Relaxed surfaces of AlZnAg15Cd8Ge7Se32 (P1)

Miller indices refer to the conventional cell with roughly a = 11.7 Å, b = 11.7 Å, c = 11.9 Å, alpha = 90.0°, beta = 90.0°, gamma = 90.0°. A slab's termination, or an adsorbate's site, needn't be the most stable one. Unless it was free, the lattice is the bulk crystal's, which may come from another functional.

A (01-1) slab (30 Ag, 2 Al, 16 Cd, 14 Ge, 64 Se and 2 Zn atoms), relaxed in r2SCAN with the first 63 atoms held:
128
Lattice="11.8111 0 0 -0.0086 16.9119 0 0 0 29.5027" pbc="T T F"
Se 1.334 4.418 11.479
Se 7.558 8.7 11.539
Ag 8.88 6.419 11.624
Ag 2.948 6.495 11.619
Se 1.566 8.706 11.602
Ge 2.932 10.669 11.632
Ge 8.869 10.688 11.639
Se 1.335 0.121 11.749
Se 7.27 0.134 11.687
Cd 8.927 2.093 11.677
Cd 2.926 2.29 11.724
Se 7.169 4.396 11.665
Se 7.494 12.643 11.693
Se 1.625 12.661 11.658
Ag 2.96 14.963 11.662
Ag 8.778 14.967 11.69
Cd 5.955 8.655 13.631
Se 4.313 10.738 13.585
Se 10.178 10.765 13.641
Ge 0.017 0.13 13.748
Zn 6.018 0.138 13.74
Ag 11.784 4.318 13.696
Al 5.83 4.367 13.719
Ag 0.008 12.822 13.712
Se 4.549 15.114 13.679
Se 10.474 15.076 13.7
Se 4.626 2.335 13.803
Se 4.394 6.351 13.843
Cd 11.805 8.636 13.767
Ag 5.893 12.911 13.833
Se 10.467 2.088 13.859
Se 10.235 6.444 13.86
Se 7.384 4.496 15.643
Se 1.392 0.201 15.694
Ge 8.81 6.55 15.745
Cd 2.978 14.918 15.72
Se 7.278 0.199 15.773
Ag 2.926 2.326 15.802
Se 1.543 4.548 15.805
Se 7.447 8.482 15.831
Ag 2.962 10.756 15.844
Ag 8.8 2.25 15.924
Ge 2.964 6.426 15.91
Se 1.681 8.435 15.879
Ag 8.828 10.727 15.914
Cd 8.814 15.049 15.861
Se 1.329 12.802 15.991
Se 7.236 12.807 16.138
Se 4.33 6.536 17.836
Se 10.059 6.509 17.769
Ag 5.898 0.173 17.939
Ag 11.798 0.18 17.914
Ag 11.753 8.536 17.904
Cd 5.856 4.33 18.023
Cd 11.791 4.448 17.992
Ag 5.883 8.655 17.957
Se 4.494 10.904 17.983
Se 10.478 10.894 17.956
Ge 5.784 12.888 18.013
Ge 11.801 12.876 17.952
Se 10.441 14.829 17.994
Se 4.496 14.861 17.99
Se 4.251 2.208 18.094
Se 1.409 8.515 6.814
Se 7.315 8.514 6.804
Se 7.622 16.726 6.983
Se 1.688 16.775 7.141
Se 1.472 12.99 7.374
Se 7.36 12.964 7.403
Se 1.183 4.293 7.515
Se 7.106 4.292 7.709
Ag 2.343 10.581 7.911
Ag 8.278 10.561 7.925
Cd 2.543 6.566 7.964
Cd 8.461 6.611 8.006
Ag 8.335 2.039 8.055
Ag 2.466 2.125 8.12
Ge 2.572 14.888 8.08
Ge 8.457 14.884 8.051
Ag 0.417 8.597 9.176
Ag 6.309 8.633 9.161
Ag 6.358 0.142 9.256
Ag 0.245 0.232 9.289
Se 4.437 15.015 9.432
Se 10.304 14.993 9.433
Se 10.47 2.349 9.533
Ge 11.768 4.349 9.51
Se 4.59 2.24 9.605
Ge 5.745 4.315 9.598
Se 4.641 6.414 9.61
Se 10.56 6.403 9.614
Cd 5.81 12.627 9.608
Cd 11.737 12.635 9.574
Se 4.293 10.479 9.676
Se 10.231 10.492 9.686
Se 10.232 2.304 18.117
Se 7.728 0.264 19.917
Se 1.313 13.049 19.934
Se 1.663 0.264 20.021
Se 1.695 4.386 20.042
Se 7.213 13.123 20.011
Ge 2.9 2.318 20.079
Ge 8.836 2.38 20.073
Se 7.482 4.361 20.105
Se 1.434 8.522 20.149
Se 7.417 8.675 20.068
Cd 8.819 10.848 20.074
Cd 2.78 10.878 20.094
Ag 3.247 14.97 20.329
Ag 3.381 6.485 20.391
Ag 8.99 6.561 20.353
Ag 9.465 15.047 20.421
Cd 5.594 0.214 21.395
Ag 11.377 4.565 21.49
Ge 11.4 8.68 21.55
Al 5.366 13.01 21.538
Zn 5.613 8.793 21.578
Cd 11.392 0.159 21.689
Ag 5.337 4.738 21.695
Ag 11.213 13.02 21.739
Se 4.194 2.339 22.046
Se 10.032 2.429 22.093
Se 4.458 10.964 22.185
Se 10.381 10.603 22.302
Se 10.541 6.783 22.47
Se 4.545 6.993 22.596
Se 4.627 14.946 22.553
Se 10.278 15.087 22.845

A (01-1) slab (30 Ag, 2 Al, 16 Cd, 14 Ge, 64 Se and 2 Zn atoms), relaxed in r2SCAN with the first 63 atoms held:
128
Lattice="11.8111 0 0 -0.0086 16.9119 0 0 0 29.4853" pbc="T T F"
Cd 2.989 6.326 11.441
Se 1.394 8.521 11.415
Se 7.28 8.519 11.494
Ag 2.928 10.646 11.523
Se 1.545 12.868 11.526
Ge 8.812 14.87 11.466
Ag 8.839 2.135 11.635
Ag 2.973 2.164 11.565
Cd 8.825 6.457 11.582
Ag 8.802 10.569 11.645
Ge 2.966 14.746 11.631
Se 1.683 16.755 11.6
Se 7.45 16.802 11.552
Se 1.34 4.21 11.712
Se 7.247 4.215 11.859
Se 10.061 14.829 13.49
Ag 11.8 8.5 13.635
Se 4.332 14.856 13.557
Ag 11.756 16.856 13.625
Ag 5.894 0.063 13.678
Se 4.505 2.312 13.704
Se 10.489 2.302 13.677
Ge 0.001 4.284 13.673
Ge 5.795 4.296 13.734
Se 10.452 6.237 13.715
Se 4.507 6.269 13.711
Ag 5.9 8.492 13.66
Cd 5.858 12.649 13.744
Cd 11.793 12.768 13.713
Se 4.253 10.528 13.815
Se 10.224 10.616 13.843
Se 1.334 4.418 15.643
Se 7.558 8.7 15.703
Cd 8.927 2.093 15.84
Se 7.169 4.396 15.829
Ag 8.88 6.419 15.788
Ag 2.948 6.495 15.783
Se 1.566 8.706 15.765
Ge 2.932 10.669 15.796
Ge 8.869 10.688 15.803
Se 1.625 12.661 15.822
Ag 2.96 14.963 15.826
Se 1.335 0.121 15.913
Se 7.27 0.134 15.851
Cd 2.926 2.29 15.887
Se 7.494 12.643 15.857
Ag 8.778 14.967 15.854
Se 4.313 10.738 17.749
Cd 5.955 8.655 17.795
Se 10.178 10.765 17.804
Se 4.549 15.114 17.843
Ge 0.017 0.13 17.912
Zn 6.018 0.138 17.904
Ag 11.784 4.318 17.86
Al 5.83 4.367 17.883
Cd 11.805 8.636 17.931
Ag 0.008 12.822 17.876
Se 10.474 15.076 17.863
Se 10.467 2.088 18.023
Se 4.626 2.335 17.967
Se 4.394 6.351 18.007
Se 10.235 6.444 18.024
Ag 5.893 12.911 17.997
Se 1.405 12.638 6.693
Se 1.632 3.96 7.011
Se 7.38 0.411 7.185
Se 7.656 4.19 7.217
Se 7.075 8.572 7.207
Se 1.496 0.168 7.338
Se 1.23 8.501 7.483
Se 7.126 12.766 7.489
Ag 2.361 14.67 7.792
Cd 2.614 10.778 7.947
Ge 2.547 2.12 7.989
Ge 8.523 2.262 8.014
Ag 2.438 6.234 7.968
Ag 8.432 6.591 7.982
Ag 8.202 15.048 7.96
Cd 8.46 10.508 8.112
Ag 0.45 12.692 9.074
Ag 0.327 4.377 9.238
Se 4.429 2.242 9.34
Se 10.351 2.229 9.436
Ag 6.214 4.476 9.376
Se 4.564 6.47 9.397
Zn 6.037 8.423 9.379
Cd 5.877 16.849 9.394
Se 10.527 6.473 9.483
Ge -0.001 8.5 9.474
Al 5.906 12.688 9.467
Cd 11.754 16.765 9.538
Se 4.681 10.648 9.598
Se 10.603 10.568 9.643
Se 4.353 14.639 9.572
Se 10.233 14.619 9.569
Se 7.377 12.842 11.467
Se 7.451 4.389 19.725
Se 1.399 0.287 19.858
Se 1.691 4.371 19.89
Ge 8.75 6.499 19.886
Cd 2.945 15.059 19.872
Se 7.278 0.284 19.968
Se 1.713 8.434 20.001
Se 7.483 8.515 19.967
Cd 8.8 15.153 20.016
Ge 2.917 6.372 20.06
Se 1.502 12.666 20.074
Ag 3.312 10.571 20.233
Se 7.39 12.703 20.173
Ag 3.405 2.162 20.339
Ag 9.137 10.574 20.279
Ag 9.205 1.998 20.467
Ag 11.282 8.54 21.375
Cd 11.397 4.187 21.494
Ag 5.387 8.654 21.497
Ge 5.496 12.79 21.497
Ge 11.474 12.755 21.457
Ag 5.328 0.115 21.65
Cd 5.445 4.059 21.591
Ag 11.289 0.2 21.666
Se 9.893 6.403 21.92
Se 4.192 6.413 22.011
Se 4.354 14.656 22.184
Se 10.41 14.659 22.168
Se 10.629 10.844 22.399
Se 4.634 10.9 22.47
Se 10.332 2.288 22.745
Se 4.3 2.152 22.755

A (011) slab (30 Ag, 2 Al, 16 Cd, 14 Ge, 64 Se and 2 Zn atoms), relaxed in r2SCAN with the first 64 atoms held:
128
Lattice="11.8111 0 0 -0.0132 16.8878 0 0 0 29.5085" pbc="T T F"
Se 1.552 10.306 11.426
Se 1.343 5.979 11.486
Se 7.177 6.165 11.511
Se 7.393 10.144 11.474
Ag 5.9 16.777 11.487
Se 1.349 2.046 11.63
Se 7.256 2.192 11.627
Ge 0.01 4.008 11.588
Ge 5.803 4.069 11.577
Al 5.839 8.218 11.573
Ag 11.793 8.194 11.622
Cd 11.799 12.492 11.561
Ag 0.014 16.654 11.573
Cd 5.864 12.521 11.68
Se 1.631 14.598 11.701
Se 7.5 14.633 11.72
Se 4.514 4.006 13.561
Se 10.497 3.98 13.569
Cd 2.935 6.189 13.618
Se 4.635 8.269 13.606
Ag 2.934 10.268 13.648
Se 10.184 16.55 13.629
Ag 2.982 1.866 13.673
Ag 8.847 1.935 13.704
Ag 8.808 10.388 13.726
Se 10.231 12.586 13.714
Ge 2.939 14.54 13.693
Ge 8.875 14.547 13.674
Se 4.319 16.494 13.656
Cd 8.935 6.139 13.814
Se 4.259 12.558 13.802
Se 10.476 8.321 13.854
Se 7.564 14.415 15.66
Se 1.573 14.478 15.655
Cd 5.961 16.506 15.739
Ag 5.902 3.944 15.809
Se 7.278 6.118 15.773
Se 1.344 6.18 15.787
Ge 0.026 8.178 15.81
Zn 6.027 8.171 15.802
Se 1.401 10.126 15.771
Se 7.287 10.204 15.773
Ag -0.005 12.344 15.827
Ag 5.907 12.369 15.835
Cd 0 16.642 15.76
Se 7.467 1.816 15.947
Ag 11.773 3.89 15.926
Se 1.7 1.863 15.995
Se 4.566 8.079 17.736
Se 10.491 8.099 17.775
Cd 8.832 10.259 17.837
Ge 8.83 1.699 17.878
Se 4.35 3.789 17.926
Ag 2.977 6.059 17.855
Ag 8.795 6.087 17.851
Ag 2.954 14.46 17.866
Ag 8.887 14.464 17.942
Ge 2.984 1.861 18.004
Se 10.078 3.722 17.951
Cd 2.996 10.116 17.965
Se 4.4 16.681 18.046
Se 10.241 16.7 17.953
Se 4.514 12.385 18.058
Se 10.459 12.388 18.091
Se 7.426 6.062 6.717
Se 1.548 6.141 6.819
Se 7.224 14.795 6.877
Se 7.534 1.756 7.113
Se 1.117 14.708 7.18
Se 1.355 1.649 7.359
Se 1.852 10.345 7.549
Se 7.611 10.351 7.462
Cd 6.355 8.043 7.805
Zn 6.289 16.736 7.823
Ag 6.517 3.977 7.856
Ag 0.527 4.082 7.891
Ag 6.409 12.654 7.904
Cd 0.434 8.088 7.979
Ge 0.289 16.63 8.104
Ag 0.394 12.429 8.174
Ag 2.612 5.98 9.125
Ag 8.473 6.088 9.06
Ag 8.426 14.495 9.095
Ag 2.81 14.589 9.169
Cd 8.815 2.077 9.304
Ge 8.858 10.249 9.421
Se 4.456 16.619 9.359
Cd 3.058 1.906 9.49
Se 4.344 12.413 9.497
Se 10.238 16.552 9.464
Se 4.537 4.155 9.581
Se 10.106 8.238 9.576
Ge 3.035 10.431 9.563
Se 10.009 12.325 9.576
Se 10.403 4.182 9.685
Se 4.34 8.292 9.653
Se 1.58 1.62 19.923
Se 7.444 1.56 19.938
Se 1.133 14.461 19.876
Se 7.15 14.471 19.919
Cd 0.098 3.819 19.955
Se 7.091 10.328 20.012
Ge 0.011 12.342 20.036
Ge 5.823 12.333 20.026
Al 5.824 16.57 20.025
Cd 5.956 3.834 20.068
Se 1.5 6.15 20.13
Se 7.374 6.18 20.093
Se 1.317 10.351 20.071
Ag 5.261 8.172 20.22
Ag 11.513 8.213 20.227
Ag 11.288 16.663 20.399
Ge 3.566 6.23 21.289
Cd 3.283 14.54 21.302
Ge 9.243 6.062 21.443
Ag 9.229 10.15 21.438
Ag 3.598 2.077 21.519
Ag 3.394 10.24 21.611
Cd 9.307 14.61 21.613
Ag 9.447 1.777 21.719
Se 10.559 12.314 22.028
Se 4.676 16.642 22.046
Se 4.695 12.458 22.085
Se 10.326 4.152 22.168
Se 4.555 4.303 22.285
Se 10.107 7.935 22.422
Se 4.21 8.026 22.62
Se 10.354 16.584 22.791

A (101) slab (30 Ag, 2 Al, 16 Cd, 14 Ge, 64 Se and 2 Zn atoms), relaxed in r2SCAN with the first 63 atoms held:
128
Lattice="11.8533 0 0 0.0195 16.8626 0 0 0 29.4544" pbc="T T F"
Ge 0.044 0.214 11.448
Se 1.61 10.726 11.443
Se 7.557 10.707 11.408
Se 1.415 2.142 11.531
Ag 5.917 4.32 11.515
Cd 5.954 8.58 11.52
Cd 11.858 8.558 11.517
Ag 6.024 12.829 11.495
Se 7.356 15.013 11.504
Zn 5.932 0.082 11.633
Se 7.248 2.119 11.584
Ag 11.849 4.361 11.56
Ag 0.035 12.807 11.585
Se 7.53 6.427 11.711
Se 1.65 6.421 11.785
Se 10.618 0.179 13.447
Se 4.473 0.238 13.537
Ag 8.904 2.222 13.568
Se 10.253 4.558 13.644
Cd 8.866 14.936 13.592
Ag 2.975 2.327 13.657
Se 4.377 4.552 13.663
Ge 3.082 6.529 13.688
Ge 8.91 6.538 13.651
Se 4.326 8.532 13.661
Se 10.266 8.508 13.669
Ag 2.986 10.805 13.689
Ag 8.894 10.785 13.691
Cd 3.109 14.95 13.749
Se 4.667 12.779 13.78
Se 10.54 12.84 13.817
Se 7.598 6.679 15.637
Ag 0.065 0.236 15.731
Ag 5.934 0.233 15.655
Ag 11.83 8.657 15.749
Se 1.336 10.914 15.701
Cd 11.747 4.446 15.832
Cd 6.058 4.513 15.761
Se 1.662 6.604 15.762
Ag 5.883 8.696 15.758
Se 7.298 10.905 15.774
Ge 0.027 12.903 15.782
Ge 5.962 12.879 15.783
Se 1.421 14.835 15.823
Se 7.308 14.845 15.826
Se 7.567 2.312 15.896
Se 1.582 2.386 15.904
Se 4.544 12.964 17.711
Se 10.535 12.986 17.738
Se 10.272 0.412 17.792
Se 4.346 0.59 17.802
Al 2.967 6.67 17.838
Cd 3.003 10.76 17.779
Ge 8.9 2.371 17.879
Ge 2.876 2.458 17.883
Se 4.245 4.552 17.939
Ag 8.916 6.64 17.905
Se 4.452 8.504 17.95
Ag 8.898 15.044 17.904
Ag 3.039 15.168 17.935
Se 10.225 4.35 17.983
Se 10.513 8.72 17.993
Cd 8.857 10.892 17.995
Se 7.549 14.886 6.672
Se 1.521 2.566 7.116
Se 7.195 6.183 7.068
Se 1.362 6.295 7.068
Se 7.358 2.409 7.33
Se 1.764 10.75 7.411
Se 1.715 14.878 7.368
Se 7.698 10.671 7.461
Ag 6.406 0.011 7.758
Ag 0.6 0.314 7.888
Ge 0.388 4.415 7.918
Cd 6.428 12.982 7.909
Ge 6.279 4.312 8.017
Ag 0.51 8.547 7.968
Ag 6.445 8.462 7.956
Cd 0.312 12.838 8.164
Ag 8.311 14.999 9.117
Se 4.386 4.45 9.337
Se 10.414 4.455 9.308
Ag 8.555 6.552 9.277
Ag 2.669 6.675 9.326
Cd 2.994 2.061 9.371
Se 10.221 8.636 9.402
Se 4.291 8.783 9.399
Al 2.888 14.976 9.391
Ge 2.923 10.742 9.455
Ge 8.932 10.659 9.465
Se 4.475 16.761 9.505
Se 10.508 16.824 9.545
Cd 8.894 2.078 9.606
Se 4.224 12.839 9.566
Se 10.053 12.759 9.625
Se 1.5 15.039 11.423
Se 1.461 6.68 19.744
Se 7.507 2.58 19.803
Cd 0.055 0.427 19.937
Se 1.58 2.58 19.858
Se 7.269 6.626 19.92
Ge 0.119 8.76 19.876
Se 1.381 10.782 19.892
Cd 6.013 0.437 19.954
Se 7.26 10.795 20.031
Se 1.512 14.939 20.072
Se 7.421 14.927 20.095
Ag 5.579 12.788 20.215
Ag 11.559 12.824 20.214
Ag 11.554 4.502 20.311
Zn 6.134 8.687 20.385
Ag 5.695 4.616 20.531
Ag 9.473 10.848 21.372
Ge 3.4 14.973 21.43
Ge 9.315 15.047 21.429
Cd 9.318 6.397 21.473
Ag 3.421 10.756 21.461
Ag 3.556 2.356 21.551
Ag 9.458 2.637 21.558
Cd 3.614 6.561 21.758
Se 10.837 8.672 21.897
Se 4.481 0.017 22.128
Se 10.316 0.149 22.078
Se 4.732 8.781 22.309
Se 4.177 13.073 22.393
Se 10.198 13.18 22.395
Se 4.428 4.37 22.733
Se 10.615 4.568 22.681
